Relaxed structures from a DFT study of iPrOH adsorbed on hydroxylated monoclinic ZrO2(-111), with 4.5 bridging OH per nm²

They can include metastable forms and reference structures, such as a clean host or a free molecule. Learned potentials proposed many of the starting structures, and made any amorphous part.

A slab (C3H20O79Zr36), relaxed in r2SCAN+rVV10 with the first 45 atoms held:
138
Lattice="11.9703 0 0 -4.9808 11.1149 0 0 0 31" pbc="T T F"
H 0.136 2.003 5.001
H 6.455 5.707 5.001
H 0.808 9.414 5
H 7.439 2.711 5.131
H 1.79 6.416 5.131
H -3.862 10.115 5.135
O -0.314 2.757 5.399
O 6.005 6.461 5.4
O 0.357 10.167 5.4
O 7.946 3.331 5.665
O 2.297 7.037 5.664
O -3.355 10.739 5.665
O 10.665 0.424 6.316
O 5.014 4.129 6.315
O -0.636 7.834 6.316
O 4.149 0.677 6.63
O 8.146 0.699 6.563
Zr 9.684 2.355 6.648
O -1.501 4.382 6.631
O 2.496 4.404 6.561
Zr 4.033 6.059 6.648
O -3.155 8.109 6.562
O 4.819 8.087 6.63
Zr -1.617 9.764 6.647
Zr 3.741 2.632 7.046
Zr -1.91 6.337 7.046
Zr 4.411 10.042 7.046
Zr 6.226 0.108 7.101
Zr 0.575 3.813 7.1
Zr 6.894 7.518 7.101
O 1.75 2.014 7.175
O 8.07 5.719 7.178
O 2.42 9.424 7.178
Zr 0.501 0.4 7.405
Zr 6.821 4.106 7.405
Zr 1.17 7.811 7.405
O 5.89 2.14 7.743
O 0.24 5.845 7.743
O 6.559 9.55 7.743
O -0.659 2.231 8.026
O 5.661 5.936 8.027
O 0.011 9.641 8.027
O 8.57 3.07 8.241
O 2.919 6.775 8.241
O -2.731 10.48 8.24
O 3.801 3.017 8.981
O -1.86 6.704 8.99
O 4.472 10.425 8.987
O 6.686 0.193 9.312
O 1.026 3.904 9.315
O 7.354 7.599 9.323
O 0.239 0.312 9.546
O 6.569 4.022 9.545
O 0.907 7.722 9.543
Zr 5.56 2.031 9.838
Zr -0.092 5.737 9.845
Zr 6.23 9.441 9.852
O 4.251 0.462 10.017
O 4.917 7.876 10.016
O -1.404 4.166 10.053
Zr -0.271 2.336 10.178
Zr 6.038 6.041 10.176
Zr 0.385 9.745 10.166
Zr 8.624 3.551 10.28
Zr 2.969 7.261 10.256
Zr -2.682 10.965 10.255
O 9.743 1.73 10.441
O 4.092 5.436 10.413
O -1.566 9.132 10.408
Zr 8.426 0.154 10.57
Zr 2.773 3.867 10.575
Zr -2.88 7.568 10.588
O 1.803 1.872 10.854
O 8.099 5.561 10.911
O 2.449 9.282 10.874
O 7.301 1.996 11.1
O 1.652 5.704 11.108
O -4.004 9.406 11.114
O 4.55 2.905 11.422
O -1.115 6.601 11.436
O 5.21 10.305 11.45
O -0.182 2.794 12.194
O 6.085 6.536 12.201
O 0.433 10.204 12.189
O 3.336 7.366 12.394
O -2.316 11.066 12.391
O 8.97 3.647 12.512
O 8.085 0.043 12.665
O 2.459 3.753 12.669
O -3.221 7.465 12.687
Zr 1.549 1.767 13.017
Zr 2.185 9.181 13.017
Zr 7.831 5.484 13.051
O 0.252 0.171 13.264
Zr 7.724 2.033 13.304
O 6.584 3.871 13.317
Zr 2.129 5.791 13.325
O 0.936 7.588 13.283
Zr -3.557 9.497 13.328
Zr 4.583 3.259 13.364
Zr -1.07 6.981 13.374
Zr 5.247 10.715 13.392
O 5.785 1.448 13.741
Zr -1.24 3.612 13.814
O 0.176 5.218 13.79
O 4.183 5.227 13.796
Zr 4.964 7.265 13.788
O -1.478 8.926 13.8
Zr -0.686 10.95 13.773
O 9.737 1.557 13.902
O 6.493 8.915 13.88
O 3.335 1.756 14.118
O -2.352 5.499 14.144
O 3.986 9.196 14.108
O 0.524 2.6 14.675
O 6.688 6.3 14.779
O 1.07 9.99 14.761
O 3.012 6.863 15.029
O -2.651 10.556 15.031
H 7.199 6.953 15.27
H 1.604 10.606 15.275
H 1.904 0.209 15.426
H 2.554 7.616 15.419
O 7.836 2.479 15.496
H 0.353 2.349 15.585
H 8.807 2.802 15.749
H 6.114 3.569 15.725
O 10.155 3.363 15.845
H 10.058 4.227 16.259
H 5.684 1.222 16.406
C 6.832 3.041 16.367
H 7.901 4.878 16.731
C 6.14 1.917 17.111
C 7.449 4.064 17.3
H 6.858 1.375 17.731
H 5.352 2.313 17.753
H 8.205 3.6 17.937
H 6.673 4.492 17.935

A slab (C3H20O79Zr36), relaxed in r2SCAN+rVV10 with the first 45 atoms held:
138
Lattice="11.9703 0 0 -4.9808 11.1149 0 0 0 31" pbc="T T F"
H 0.136 2.003 5.001
H 6.455 5.707 5.001
H 0.808 9.414 5
H 7.439 2.711 5.131
H 1.79 6.416 5.131
H -3.862 10.115 5.135
O -0.314 2.757 5.399
O 6.005 6.461 5.4
O 0.357 10.167 5.4
O 7.946 3.331 5.665
O 2.297 7.037 5.664
O -3.355 10.739 5.665
O 10.665 0.424 6.316
O 5.014 4.129 6.315
O -0.636 7.834 6.316
O 4.149 0.677 6.63
O 8.146 0.699 6.563
Zr 9.684 2.355 6.648
O -1.501 4.382 6.631
O 2.496 4.404 6.561
Zr 4.033 6.059 6.648
O -3.155 8.109 6.562
O 4.819 8.087 6.63
Zr -1.617 9.764 6.647
Zr 3.741 2.632 7.046
Zr -1.91 6.337 7.046
Zr 4.411 10.042 7.046
Zr 6.226 0.108 7.101
Zr 0.575 3.813 7.1
Zr 6.894 7.518 7.101
O 1.75 2.014 7.175
O 8.07 5.719 7.178
O 2.42 9.424 7.178
Zr 0.501 0.4 7.405
Zr 6.821 4.106 7.405
Zr 1.17 7.811 7.405
O 5.89 2.14 7.743
O 0.24 5.845 7.743
O 6.559 9.55 7.743
O -0.659 2.231 8.026
O 5.661 5.936 8.027
O 0.011 9.641 8.027
O 8.57 3.07 8.241
O 2.919 6.775 8.241
O -2.731 10.48 8.24
O 3.796 3.016 8.979
O -1.861 6.703 8.992
O 4.471 10.427 8.99
O 6.684 0.185 9.309
O 1.026 3.904 9.311
O 7.356 7.598 9.327
O 0.24 0.312 9.544
O 6.567 4.025 9.543
O 0.91 7.724 9.544
Zr 5.563 2.028 9.838
Zr -0.093 5.735 9.844
Zr 6.229 9.443 9.853
O 4.251 0.462 10.026
O -1.407 4.167 10.049
O 4.919 7.878 10.02
Zr -0.272 2.336 10.162
Zr 6.04 6.04 10.177
Zr 0.388 9.744 10.168
Zr 8.617 3.542 10.282
Zr 2.97 7.265 10.257
Zr -2.679 10.962 10.255
O 9.75 1.729 10.441
O 4.091 5.44 10.41
O -1.568 9.13 10.406
Zr 8.424 0.16 10.578
Zr 2.775 3.871 10.572
Zr -2.88 7.564 10.595
O 1.795 1.872 10.857
O 8.099 5.554 10.92
O 2.455 9.287 10.882
O 7.298 1.99 11.08
O 1.652 5.706 11.106
O -4.003 9.405 11.121
O 4.55 2.92 11.413
O -1.108 6.604 11.438
O 5.22 10.313 11.453
O -0.18 2.83 12.179
O 6.087 6.526 12.205
O 0.434 10.183 12.19
O 3.335 7.368 12.396
O -2.314 11.068 12.393
O 8.959 3.625 12.512
O 8.103 0.051 12.684
O 2.456 3.752 12.668
O -3.219 7.454 12.696
Zr 1.555 1.774 13.014
Zr 2.186 9.183 13.025
Zr 7.825 5.471 13.06
O 0.266 0.183 13.293
Zr 2.14 5.793 13.323
O 0.941 7.585 13.312
Zr -3.544 9.494 13.33
Zr 7.731 2.026 13.366
Zr 4.581 3.253 13.356
O 6.583 3.866 13.371
Zr -1.065 6.971 13.376
Zr 5.259 10.71 13.395
O 5.746 1.438 13.679
Zr -1.232 3.595 13.765
O 0.186 5.2 13.776
O 4.184 5.23 13.784
Zr 4.967 7.262 13.793
O -1.475 8.915 13.795
Zr -0.681 10.955 13.773
O 9.809 1.572 13.899
O 6.502 8.919 13.876
O 3.319 1.763 14.126
O -2.335 5.462 14.128
O 3.995 9.191 14.109
O 0.505 2.612 14.7
O 6.697 6.307 14.783
O 1.08 10.019 14.763
O 3.024 6.857 15.035
O -2.625 10.548 15.038
H 7.206 6.957 15.279
H 1.604 10.662 15.255
H 1.948 0.211 15.431
O 7.82 2.26 15.447
H 2.569 7.612 15.426
H 0.211 2.098 15.456
H 7.045 2.655 15.856
H 9.183 2.828 15.856
O 10.091 3.297 15.945
H -0.203 5.308 16.237
H 9.298 5.093 16.574
C 9.98 4.326 16.957
C -0.617 4.923 17.171
H 0.071 4.168 17.557
H -0.673 5.741 17.891
H 8.439 3.255 18.037
C 9.414 3.709 18.221
H 10.087 2.938 18.601
H 9.294 4.474 18.991

A slab (C3H20O79Zr36), relaxed in r2SCAN+rVV10 with the first 45 atoms held:
138
Lattice="11.9703 0 0 -4.9808 11.1149 0 0 0 31" pbc="T T F"
H 0.136 2.003 5.001
H 6.455 5.707 5.001
H 0.808 9.414 5
H 7.439 2.711 5.131
H 1.79 6.416 5.131
H -3.862 10.115 5.135
O -0.314 2.757 5.399
O 6.005 6.461 5.4
O 0.357 10.167 5.4
O 7.946 3.331 5.665
O 2.297 7.037 5.664
O -3.355 10.739 5.665
O 10.665 0.424 6.316
O 5.014 4.129 6.315
O -0.636 7.834 6.316
O 4.149 0.677 6.63
O 8.146 0.699 6.563
Zr 9.684 2.355 6.648
O -1.501 4.382 6.631
O 2.496 4.404 6.561
Zr 4.033 6.059 6.648
O -3.155 8.109 6.562
O 4.819 8.087 6.63
Zr -1.617 9.764 6.647
Zr 3.741 2.632 7.046
Zr -1.91 6.337 7.046
Zr 4.411 10.042 7.046
Zr 6.226 0.108 7.101
Zr 0.575 3.813 7.1
Zr 6.894 7.518 7.101
O 1.75 2.014 7.175
O 8.07 5.719 7.178
O 2.42 9.424 7.178
Zr 0.501 0.4 7.405
Zr 6.821 4.106 7.405
Zr 1.17 7.811 7.405
O 5.89 2.14 7.743
O 0.24 5.845 7.743
O 6.559 9.55 7.743
O -0.659 2.231 8.026
O 5.661 5.936 8.027
O 0.011 9.641 8.027
O 8.57 3.07 8.241
O 2.919 6.775 8.241
O -2.731 10.48 8.24
O 3.8 3.014 8.983
O -1.861 6.699 8.992
O 4.471 10.424 8.986
O 6.685 0.193 9.312
O 1.026 3.904 9.318
O 7.355 7.596 9.324
O 0.239 0.313 9.547
O 6.569 4.022 9.544
O 0.907 7.72 9.542
Zr 5.558 2.031 9.838
Zr -0.092 5.737 9.846
Zr 6.231 9.441 9.851
O 4.252 0.464 10.023
O 4.919 7.875 10.02
O -1.404 4.165 10.059
Zr -0.272 2.335 10.184
Zr 6.038 6.04 10.175
Zr 0.385 9.743 10.166
Zr 8.624 3.549 10.28
Zr 2.969 7.262 10.256
Zr -2.682 10.964 10.254
O 9.74 1.728 10.437
O 4.089 5.438 10.406
O -1.567 9.13 10.403
Zr 8.425 0.152 10.567
Zr 2.775 3.87 10.576
Zr -2.879 7.565 10.591
O 1.806 1.873 10.854
O 8.096 5.558 10.916
O 2.448 9.28 10.872
O 7.298 1.996 11.101
O 1.65 5.704 11.112
O -4.001 9.404 11.109
O 4.564 2.927 11.425
O -1.11 6.601 11.441
O 5.204 10.299 11.444
O -0.19 2.783 12.2
O 6.079 6.512 12.207
O 0.427 10.185 12.189
O 3.334 7.365 12.394
O -2.305 11.068 12.388
O 8.95 3.645 12.515
O 8.081 0.035 12.662
O 2.458 3.753 12.669
O -3.223 7.464 12.687
Zr 1.548 1.77 13.01
Zr 2.183 9.179 13.017
Zr 7.825 5.479 13.058
O 0.252 0.17 13.222
Zr 7.722 2.017 13.301
Zr 2.127 5.79 13.326
O 0.937 7.584 13.293
Zr -3.561 9.496 13.323
Zr 4.585 3.257 13.371
O 6.598 3.857 13.434
Zr -1.067 6.98 13.38
Zr 5.252 10.713 13.384
O 5.764 1.43 13.691
Zr -1.258 3.596 13.833
O 0.185 5.209 13.83
O 4.179 5.226 13.799
Zr 4.959 7.267 13.792
O -1.479 8.923 13.811
Zr -0.693 10.947 13.771
O 9.756 1.559 13.852
O 6.491 8.92 13.871
O 3.324 1.772 14.137
O -2.35 5.501 14.131
O 3.986 9.195 14.106
O 0.487 2.54 14.693
O 6.694 6.329 14.778
O 1.073 10.005 14.762
O 3.016 6.863 15.032
O -2.682 10.56 15.021
H 1.613 10.655 15.227
H 7.202 6.981 15.272
H 1.844 0.201 15.407
H 2.561 7.619 15.422
O 7.828 2.081 15.528
H 0.809 2.834 15.546
H 8.733 2.55 15.769
O 9.966 3.392 15.804
H 5.895 1.958 16.105
H 9.702 4.268 16.105
H 6.59 4.371 16.152
C 6.842 2.257 16.566
C 6.764 3.708 17
H 7.218 0.281 17.375
H 7.693 4.007 17.495
C 7.173 1.319 17.712
H 5.95 3.839 17.716
H 8.143 1.58 18.142
H 6.417 1.392 18.496

A slab (C3H20O79Zr36), relaxed in r2SCAN+rVV10 with the first 45 atoms held:
138
Lattice="11.9703 0 0 -4.9808 11.1149 0 0 0 31" pbc="T T F"
H 0.136 2.003 5.001
H 6.455 5.707 5.001
H 0.808 9.414 5
H 7.439 2.711 5.131
H 1.79 6.416 5.131
H -3.862 10.115 5.135
O -0.314 2.757 5.399
O 6.005 6.461 5.4
O 0.357 10.167 5.4
O 7.946 3.331 5.665
O 2.297 7.037 5.664
O -3.355 10.739 5.665
O 10.665 0.424 6.316
O 5.014 4.129 6.315
O -0.636 7.834 6.316
O 4.149 0.677 6.63
O 8.146 0.699 6.563
Zr 9.684 2.355 6.648
O -1.501 4.382 6.631
O 2.496 4.404 6.561
Zr 4.033 6.059 6.648
O -3.155 8.109 6.562
O 4.819 8.087 6.63
Zr -1.617 9.764 6.647
Zr 3.741 2.632 7.046
Zr -1.91 6.337 7.046
Zr 4.411 10.042 7.046
Zr 6.226 0.108 7.101
Zr 0.575 3.813 7.1
Zr 6.894 7.518 7.101
O 1.75 2.014 7.175
O 8.07 5.719 7.178
O 2.42 9.424 7.178
Zr 0.501 0.4 7.405
Zr 6.821 4.106 7.405
Zr 1.17 7.811 7.405
O 5.89 2.14 7.743
O 0.24 5.845 7.743
O 6.559 9.55 7.743
O -0.659 2.231 8.026
O 5.661 5.936 8.027
O 0.011 9.641 8.027
O 8.57 3.07 8.241
O 2.919 6.775 8.241
O -2.731 10.48 8.24
O 3.797 3.018 8.978
O -1.861 6.701 8.994
O 4.471 10.428 8.989
O 6.684 0.184 9.308
O 1.025 3.905 9.312
O 7.357 7.596 9.328
O 0.239 0.312 9.545
O 6.568 4.026 9.543
O 0.91 7.724 9.544
Zr 5.564 2.028 9.836
Zr -0.094 5.736 9.845
Zr 6.229 9.443 9.854
O 4.251 0.462 10.023
O 4.919 7.878 10.017
O -1.407 4.165 10.053
Zr -0.274 2.335 10.165
Zr 6.04 6.041 10.176
Zr 0.387 9.744 10.169
Zr 8.617 3.541 10.284
Zr 2.97 7.268 10.256
Zr -2.679 10.961 10.253
O 9.749 1.727 10.441
O 4.09 5.443 10.41
O -1.567 9.127 10.405
Zr 8.423 0.159 10.576
Zr 2.775 3.874 10.567
Zr -2.878 7.562 10.597
O 1.797 1.874 10.851
O 8.1 5.553 10.922
O 2.453 9.289 10.882
O 7.296 1.989 11.078
O 1.651 5.708 11.108
O -3.999 9.402 11.114
O 4.551 2.925 11.41
O -1.104 6.6 11.445
O 5.21 10.304 11.452
O -0.189 2.822 12.188
O 6.087 6.525 12.205
O 0.431 10.181 12.192
O 3.339 7.372 12.394
O -2.297 11.068 12.387
O 8.954 3.623 12.515
O 8.102 0.052 12.683
O 2.456 3.756 12.664
O -3.216 7.455 12.699
Zr 1.559 1.769 13.001
Zr 2.187 9.187 13.025
Zr 7.827 5.47 13.06
O 0.259 0.184 13.22
Zr 2.141 5.797 13.317
O 0.941 7.585 13.301
Zr -3.551 9.496 13.325
Zr 7.725 2.022 13.365
Zr 4.58 3.256 13.352
O 6.585 3.866 13.391
Zr -1.06 6.974 13.384
Zr 5.261 10.718 13.395
O 5.73 1.437 13.66
Zr -1.235 3.576 13.785
O 0.205 5.197 13.843
O 4.181 5.233 13.787
Zr 4.967 7.267 13.792
O -1.476 8.916 13.813
Zr -0.687 10.957 13.774
O 9.806 1.583 13.891
O 6.502 8.929 13.877
O 3.308 1.782 14.139
O -2.325 5.455 14.114
O 3.997 9.193 14.107
O 0.501 2.541 14.706
O 6.701 6.317 14.782
O 1.083 10.026 14.761
O 3.021 6.861 15.034
O -2.675 10.563 15.019
H 1.613 10.672 15.244
H 7.206 6.974 15.272
H 1.851 0.207 15.4
H 0.965 3.025 15.393
H 2.568 7.617 15.425
O 7.787 2.151 15.451
H 6.988 2.481 15.871
H 9.139 2.81 15.865
O 10.009 3.337 15.94
H -0.299 5.338 16.298
H 9.19 5.136 16.532
C 9.851 4.364 16.943
C -0.754 4.957 17.215
H -0.093 4.197 17.641
H -0.833 5.779 17.928
H 8.258 3.314 17.963
C 9.231 3.752 18.184
H 9.879 2.969 18.584
H 9.095 4.517 18.951

A slab (C3H20O79Zr36), relaxed in r2SCAN+rVV10 with the first 45 atoms held:
138
Lattice="11.9703 0 0 -4.9808 11.1149 0 0 0 31" pbc="T T F"
H 0.136 2.003 5.001
H 6.455 5.707 5.001
H 0.808 9.414 5
H 7.439 2.711 5.131
H 1.79 6.416 5.131
H -3.862 10.115 5.135
O -0.314 2.757 5.399
O 6.005 6.461 5.4
O 0.357 10.167 5.4
O 7.946 3.331 5.665
O 2.297 7.037 5.664
O -3.355 10.739 5.665
O 10.665 0.424 6.316
O 5.014 4.129 6.315
O -0.636 7.834 6.316
O 4.149 0.677 6.63
O 8.146 0.699 6.563
Zr 9.684 2.355 6.648
O -1.501 4.382 6.631
O 2.496 4.404 6.561
Zr 4.033 6.059 6.648
O -3.155 8.109 6.562
O 4.819 8.087 6.63
Zr -1.617 9.764 6.647
Zr 3.741 2.632 7.046
Zr -1.91 6.337 7.046
Zr 4.411 10.042 7.046
Zr 6.226 0.108 7.101
Zr 0.575 3.813 7.1
Zr 6.894 7.518 7.101
O 1.75 2.014 7.175
O 8.07 5.719 7.178
O 2.42 9.424 7.178
Zr 0.501 0.4 7.405
Zr 6.821 4.106 7.405
Zr 1.17 7.811 7.405
O 5.89 2.14 7.743
O 0.24 5.845 7.743
O 6.559 9.55 7.743
O -0.659 2.231 8.026
O 5.661 5.936 8.027
O 0.011 9.641 8.027
O 8.57 3.07 8.241
O 2.919 6.775 8.241
O -2.731 10.48 8.24
O 3.796 3.013 8.987
O -1.855 6.718 8.989
O 4.469 10.423 8.988
O 6.687 0.197 9.318
O 1.033 3.899 9.315
O 7.355 7.605 9.319
O 0.243 0.316 9.545
O 6.563 4.02 9.546
O 0.91 7.725 9.546
Zr 5.561 2.03 9.844
Zr -0.09 5.736 9.844
Zr 6.232 9.441 9.847
O 4.247 0.465 10.011
O -1.406 4.169 10.013
O 4.915 7.875 10.012
Zr -0.281 2.339 10.166
Zr 6.035 6.046 10.169
Zr 0.388 9.75 10.171
Zr 8.619 3.556 10.264
Zr 2.967 7.263 10.264
Zr -2.68 10.966 10.264
O 9.744 1.728 10.423
O 4.091 5.431 10.417
O -1.559 9.135 10.42
Zr 8.428 0.157 10.583
Zr 2.773 3.865 10.583
Zr -2.876 7.571 10.588
O 1.778 1.875 10.884
O 8.096 5.579 10.887
O 2.446 9.286 10.885
O 7.302 1.994 11.116
O 1.648 5.697 11.108
O -3.997 9.406 11.113
O 4.54 2.89 11.435
O -1.112 6.586 11.442
O 5.216 10.295 11.443
O -0.214 2.852 12.189
O 6.094 6.543 12.195
O 0.439 10.243 12.194
O 8.985 3.657 12.407
O 3.338 7.354 12.392
O -2.301 11.074 12.399
O 8.104 0.05 12.683
O 2.448 3.754 12.689
O -3.205 7.463 12.693
Zr 1.536 1.778 13.025
Zr 7.843 5.486 13.024
Zr 2.187 9.195 13.031
O 0.268 0.185 13.255
Zr 7.76 2.065 13.323
O 6.593 3.882 13.278
Zr 2.118 5.79 13.325
O 0.936 7.588 13.263
Zr -3.531 9.501 13.332
Zr 4.599 3.261 13.375
Zr -1.052 6.968 13.381
Zr 5.268 10.677 13.385
O 5.826 1.497 13.821
O 9.849 1.54 13.785
Zr -1.335 3.548 13.764
O 4.19 5.224 13.799
Zr 4.967 7.245 13.782
O -1.458 8.925 13.806
Zr -0.665 10.953 13.799
O 0.193 5.196 13.865
O 6.518 8.912 13.878
O 3.323 1.768 14.125
O -2.328 5.463 14.114
O 3.999 9.158 14.088
O 0.389 2.563 14.769
O 6.715 6.278 14.766
O 1.095 10.019 14.754
O 2.987 6.839 15.033
O -2.651 10.555 15.034
O 8.635 3.142 15.084
H 1.646 10.659 15.24
H 0.903 3.198 15.279
H 7.222 6.929 15.263
H 1.881 0.195 15.431
H 2.511 7.581 15.423
H 8.175 3.905 15.453
H 8.303 1.646 15.912
H 4.914 10.862 15.934
O 8.049 0.704 16.052
C 9.152 0.059 16.696
H 3.132 9.299 16.655
H 10.232 1.881 17.099
C 3.65 9.93 17.376
C 9.854 1.014 17.642
H 4.471 9.356 17.809
H 10.698 0.519 18.126
H 2.952 10.203 18.17
H 9.16 1.355 18.414
